Relaxed structures from a DFT study of one K atom on free-standing monolayer 1T-PtS2 with one S vacancy in the upper face

They can include metastable forms and reference structures, such as a clean host or a free molecule. Learned potentials proposed many of the starting structures, and made any amorphous part.

A slab (KPt16S31, net moment 1 μB), relaxed in r2SCAN+rVV10:
48
Lattice="14.0943 0 0 -7.0471 12.206 0 0 0 16" pbc="T T F"
S 0.016 2.039 5.974
S 10.437 2.114 5.964
S -1.768 5.087 6.023
S 1.779 5.086 6.035
S 7.047 7.993 5.969
S -3.527 8.134 6.023
S 0.013 8.146 6.021
S 3.547 8.143 6.032
S -5.273 11.201 5.973
S -1.754 11.207 6.034
S 1.776 11.209 6.031
S 5.325 11.213 5.974
S 7.04 2.034 6.078
S 3.549 2.052 6.052
S 5.279 5.085 6.079
S 8.801 5.085 6.065
Pt 1.721 0.993 7.194
Pt 12.406 1.016 7.182
Pt 0.002 4.068 7.248
Pt -3.523 10.176 7.248
Pt 3.555 10.192 7.243
Pt 7.083 10.238 7.181
Pt 5.267 1.018 7.313
Pt 8.824 1.027 7.3
Pt 3.512 4.055 7.315
Pt 7.043 4.069 7.318
Pt 10.569 4.069 7.287
Pt -1.756 7.125 7.267
Pt 1.776 7.129 7.273
Pt 5.3 7.134 7.303
Pt 8.806 7.122 7.288
Pt 0.013 10.182 7.273
S 10.659 0.021 8.478
S -1.729 3.005 8.48
S 1.709 2.997 8.516
S -3.504 6.116 8.541
S 0.006 6.107 8.513
S 3.519 6.112 8.549
S -5.309 9.21 8.482
S -1.756 9.16 8.513
S 1.785 9.17 8.511
S 5.346 9.227 8.48
S -3.596 12.19 8.516
S 0.004 12.2 8.547
S 5.276 3.048 8.574
S 8.818 3.057 8.556
S 7.055 6.112 8.558
K 6.72 12.033 10.036

A slab (KPt16S31, net moment 1 μB), relaxed in r2SCAN+rVV10:
48
Lattice="14.0943 0 0 -7.0471 12.206 0 0 0 16" pbc="T T F"
S 0.004 2.021 5.62
S 10.432 2.106 5.569
S -1.779 5.079 5.626
S 1.769 5.085 5.639
S 7.037 7.993 5.574
S -3.539 8.129 5.626
S 0 8.138 5.615
S 3.538 8.139 5.627
S -5.294 11.202 5.619
S -1.76 11.199 5.636
S 1.769 11.205 5.625
S 5.327 11.215 5.616
S 3.543 2.049 5.655
S 7.036 2.037 5.667
S 5.279 5.081 5.668
S 8.785 5.076 5.655
Pt 1.728 0.998 6.828
Pt 12.397 1.018 6.823
Pt 3.548 10.189 6.846
Pt 7.079 10.23 6.822
Pt 5.256 1.013 6.909
Pt 8.808 1.024 6.896
Pt 3.502 4.048 6.912
Pt -0.006 4.062 6.86
Pt 7.034 4.064 6.918
Pt 10.56 4.063 6.886
Pt -1.767 7.119 6.868
Pt 1.764 7.115 6.871
Pt 5.289 7.122 6.899
Pt 8.798 7.119 6.887
Pt -3.533 10.173 6.859
Pt -0.005 10.179 6.868
S 10.63 0.026 8.085
S 1.713 3.008 8.129
S 12.349 3.015 8.093
S -3.514 6.111 8.139
S -0.004 6.105 8.116
S 3.508 6.107 8.148
S -5.308 9.193 8.095
S -1.762 9.154 8.115
S 1.759 9.156 8.105
S 5.335 9.198 8.087
S -3.585 12.188 8.128
S -0.007 12.193 8.145
S 5.265 3.041 8.17
S 8.807 3.051 8.154
S 7.044 6.107 8.155
K 3.552 10.188 10.43

A slab (KPt16S31, net moment 1 μB), relaxed in r2SCAN+rVV10:
48
Lattice="14.0943 0 0 -7.0471 12.206 0 0 0 16" pbc="T T F"
K 12.275 1.035 5.585
S 10.398 2.132 7.789
S 7.044 8.031 7.848
S 0.015 2.012 7.909
S 3.546 2.048 7.908
S 7.021 2.044 7.901
S -1.767 5.08 7.875
S 1.77 5.08 7.894
S 5.277 5.08 7.908
S 8.782 5.092 7.893
S -3.529 8.134 7.881
S 0.007 8.14 7.877
S 3.537 8.141 7.892
S -5.287 11.197 7.888
S -1.759 11.2 7.888
S 1.772 11.2 7.881
S 5.329 11.203 7.914
Pt 1.754 0.99 9.1
Pt 8.807 1.022 9.135
Pt 12.374 1.012 9.118
Pt -0.005 4.066 9.127
Pt 10.559 4.076 9.126
Pt -1.759 7.121 9.124
Pt 1.767 7.123 9.133
Pt 8.804 7.124 9.143
Pt -3.521 10.169 9.125
Pt 0.006 10.175 9.128
Pt 3.539 10.184 9.127
Pt 7.083 10.2 9.097
Pt 5.267 1.015 9.161
Pt 3.507 4.053 9.164
Pt 7.035 4.072 9.158
Pt 5.293 7.136 9.154
S 10.613 0.025 10.355
S 1.724 3.013 10.393
S 5.275 3.048 10.415
S 12.332 3.022 10.355
S 8.807 3.056 10.39
S -3.513 6.101 10.383
S 0 6.097 10.37
S 3.518 6.107 10.395
S 7.048 6.11 10.401
S -5.298 9.186 10.366
S -1.753 9.151 10.37
S 1.778 9.165 10.37
S 5.323 9.197 10.37
S -3.572 12.189 10.387
S 0.009 12.204 10.387

A slab (KPt16S31, net moment 1 μB), relaxed in r2SCAN+rVV10:
48
Lattice="14.0943 0 0 -7.0471 12.206 0 0 0 16" pbc="T T F"
K -7.03 12.196 5.588
S 3.646 2.103 7.819
S 7.049 7.992 7.814
S -0.01 2.03 7.912
S 7.058 2.037 7.903
S 10.534 2.055 7.898
S -1.775 5.087 7.895
S 1.765 5.088 7.882
S 5.299 5.077 7.891
S 8.811 5.074 7.902
S -3.536 8.14 7.892
S -0.01 8.143 7.884
S 3.523 8.134 7.881
S -5.315 11.207 7.918
S -1.77 11.199 7.893
S 1.754 11.199 7.895
S 5.285 11.201 7.911
Pt 1.726 1.025 9.106
Pt 5.273 1.021 9.145
Pt 12.341 1.013 9.107
Pt 0 4.079 9.131
Pt 3.528 4.069 9.132
Pt -1.771 7.126 9.138
Pt 1.757 7.123 9.131
Pt 5.288 7.116 9.13
Pt 8.799 7.128 9.143
Pt -3.537 10.179 9.132
Pt -0.009 10.177 9.139
Pt 3.516 10.167 9.13
Pt 7.023 10.2 9.105
Pt 8.822 1.015 9.162
Pt 7.05 4.066 9.155
Pt 10.578 4.059 9.161
S 3.473 0.021 10.364
S 7.042 -0.001 10.396
S -1.732 3.021 10.393
S 1.752 3.026 10.361
S 8.813 3.049 10.412
S 5.279 3.055 10.393
S -3.526 6.108 10.395
S -0.002 6.102 10.376
S 3.515 6.109 10.386
S 7.041 6.107 10.391
S -1.78 9.165 10.377
S 1.762 9.157 10.376
S 5.304 9.175 10.359
S 8.765 9.187 10.362
S 3.566 12.196 10.393

A slab (KPt16S31, net moment 1 μB), relaxed in r2SCAN+rVV10:
48
Lattice="14.0943 0 0 -7.0471 12.206 0 0 0 16" pbc="T T F"
K 12.325 1.022 5.569
S 0.117 2.136 7.635
S 3.579 2.054 7.626
S 1.804 5.071 7.578
S 5.338 5.055 7.643
S -3.544 8.142 7.64
S -0.008 8.142 7.622
S 3.558 8.11 7.579
S 7.058 8.08 7.627
S 5.256 11.04 7.638
S -5.335 11.217 7.625
S -1.776 11.204 7.64
S 7.117 2.032 7.742
S 8.846 5.026 7.742
S -1.79 5.081 7.72
S 1.752 11.216 7.721
S 10.793 1.905 8.251
Pt 1.773 1.046 8.808
Pt 1.774 7.113 8.836
Pt 7.028 10.148 8.809
Pt 5.271 1.014 8.915
Pt 0.041 4.124 8.903
Pt 3.54 4.055 8.874
Pt -1.769 7.148 8.901
Pt 5.306 7.113 8.875
Pt 8.804 7.134 8.915
Pt 3.496 10.109 8.904
Pt -3.556 10.19 8.867
Pt -0.028 10.164 8.901
Pt 7.062 4.06 8.974
Pt 8.783 0.966 9.088
Pt 10.602 4.117 9.087
S 3.458 0.008 10.111
Pt 11.834 1.305 10.136
S 1.777 3.046 10.119
S 3.526 6.102 10.094
S 0.027 6.16 10.134
S 1.726 9.102 10.134
S 5.298 9.144 10.12
S -1.795 9.174 10.129
S 8.77 9.207 10.111
S 5.272 3.046 10.18
S 7.045 6.118 10.18
S -3.53 6.199 10.198
S -0.087 12.163 10.198
S 8.787 3.064 10.322
S -1.594 3.422 10.429
S 3.285 11.875 10.431

A slab (KPt16S31, net moment 1 μB), relaxed in r2SCAN+rVV10:
48
Lattice="14.0943 0 0 -7.0471 12.206 0 0 0 16" pbc="T T F"
K 3.613 10.224 5.574
S 10.436 2.105 7.825
S 7.039 7.994 7.829
S 0.003 2.023 7.899
S 3.536 2.045 7.917
S 7.026 2.041 7.918
S -1.775 5.082 7.888
S 1.766 5.08 7.901
S 5.277 5.069 7.919
S 8.784 5.075 7.905
S -3.536 8.131 7.888
S 0.003 8.14 7.884
S 3.536 8.135 7.908
S -5.294 11.2 7.898
S -1.767 11.199 7.899
S 1.764 11.205 7.906
S 5.335 11.22 7.923
Pt 1.732 1.001 9.105
Pt 12.373 1.032 9.108
Pt -0.009 4.065 9.133
Pt 10.56 4.068 9.143
Pt -1.767 7.119 9.133
Pt 1.758 7.12 9.143
Pt 8.801 7.116 9.144
Pt -3.532 10.169 9.133
Pt -0.004 10.172 9.141
Pt 3.547 10.188 9.149
Pt 7.08 10.203 9.108
Pt 5.258 1.013 9.171
Pt 8.815 1.029 9.158
Pt 3.503 4.05 9.172
Pt 7.035 4.065 9.174
Pt 5.296 7.125 9.16
S 10.62 0.022 10.373
S 1.716 3.014 10.396
S 5.267 3.043 10.426
S 8.808 3.046 10.404
S 12.341 3.021 10.363
S -3.516 6.109 10.393
S 0.002 6.111 10.38
S 3.513 6.104 10.408
S 7.04 6.11 10.405
S -1.754 9.156 10.379
S 1.769 9.162 10.391
S 5.327 9.192 10.375
S 8.786 9.182 10.364
S -3.58 12.188 10.396
S -0.007 12.199 10.406

A slab (KPt16S31, net moment 1 μB), relaxed in r2SCAN+rVV10:
48
Lattice="14.0943 0 0 -7.0471 12.206 0 0 0 16" pbc="T T F"
S -0.016 2.039 5.973
S 3.654 2.111 5.966
S -1.78 5.085 6.035
S 1.768 5.086 6.022
S 7.047 7.989 5.967
S -3.547 8.142 6.032
S -0.014 8.146 6.021
S 3.527 8.133 6.022
S -5.326 11.212 5.974
S -1.777 11.208 6.032
S 1.754 11.206 6.035
S 5.274 11.201 5.974
S 7.053 2.032 6.079
S 10.543 2.051 6.052
S 5.293 5.082 6.065
S 8.814 5.083 6.079
Pt 1.688 1.016 7.18
Pt 12.374 0.993 7.194
Pt -0.003 4.068 7.247
Pt -3.556 10.191 7.244
Pt 3.523 10.175 7.248
Pt 7.011 10.237 7.182
Pt 5.269 1.026 7.302
Pt 8.828 1.017 7.314
Pt 3.525 4.068 7.287
Pt 7.05 4.068 7.318
Pt 10.581 4.054 7.314
Pt -1.776 7.128 7.273
Pt 1.756 7.124 7.266
Pt 5.288 7.121 7.287
Pt 8.794 7.131 7.302
Pt -0.013 10.181 7.273
S 3.434 0.02 8.479
S -1.709 2.998 8.516
S 1.728 3.004 8.48
S -3.519 6.111 8.548
S -0.006 6.107 8.513
S 3.503 6.116 8.54
S -1.785 9.169 8.512
S 1.756 9.159 8.513
S 5.309 9.208 8.481
S 8.748 9.224 8.48
S -0.004 12.199 8.548
S 3.597 12.189 8.516
S 8.818 3.047 8.574
S 5.275 3.056 8.557
S 7.039 6.11 8.557
K -6.721 12.031 10.034

A slab (KPt16S31, net moment 1 μB), relaxed in r2SCAN+rVV10:
48
Lattice="14.0943 0 0 -7.0471 12.206 0 0 0 16" pbc="T T F"
S 10.474 2.075 6.029
S -1.798 5.056 6.024
S 7.029 8.026 6.028
S -3.572 8.126 6.025
S 5.337 11.219 5.979
S -0.047 2.11 6.09
S 8.761 5.059 6.09
S 0.002 8.141 6.053
S 3.537 8.128 6.055
S -5.249 11.135 6.118
S 1.761 11.207 6.053
S 6.967 2.025 6.179
S 5.235 5.024 6.181
S 1.781 5.073 6.16
S -1.766 11.215 6.161
S 3.265 1.888 6.677
Pt 12.338 1.055 7.155
Pt 3.556 10.191 7.248
Pt 7.083 10.16 7.16
Pt 8.806 1.017 7.338
Pt -0.033 4.106 7.345
Pt 10.549 4.051 7.316
Pt -1.779 7.113 7.268
Pt 1.764 7.142 7.328
Pt 5.281 7.119 7.343
Pt 8.781 7.111 7.318
Pt -3.509 10.129 7.349
Pt 0.019 10.166 7.327
Pt 7.024 4.057 7.405
Pt 5.297 0.971 7.52
Pt 3.486 4.104 7.521
S 10.642 0.003 8.492
S 12.322 3.012 8.535
S -3.524 6.104 8.542
S 1.804 9.181 8.544
S 5.323 9.216 8.493
S 8.767 9.164 8.537
S 8.813 3.041 8.613
S 7.04 6.112 8.615
S -0.034 6.167 8.567
S 3.52 6.194 8.632
S -1.724 9.097 8.566
S 0.079 12.162 8.629
Pt 2.335 1.346 8.662
S 5.303 3.063 8.754
S 1.598 3.443 8.9
S -3.257 11.87 8.907
K 6.498 11.904 10.021
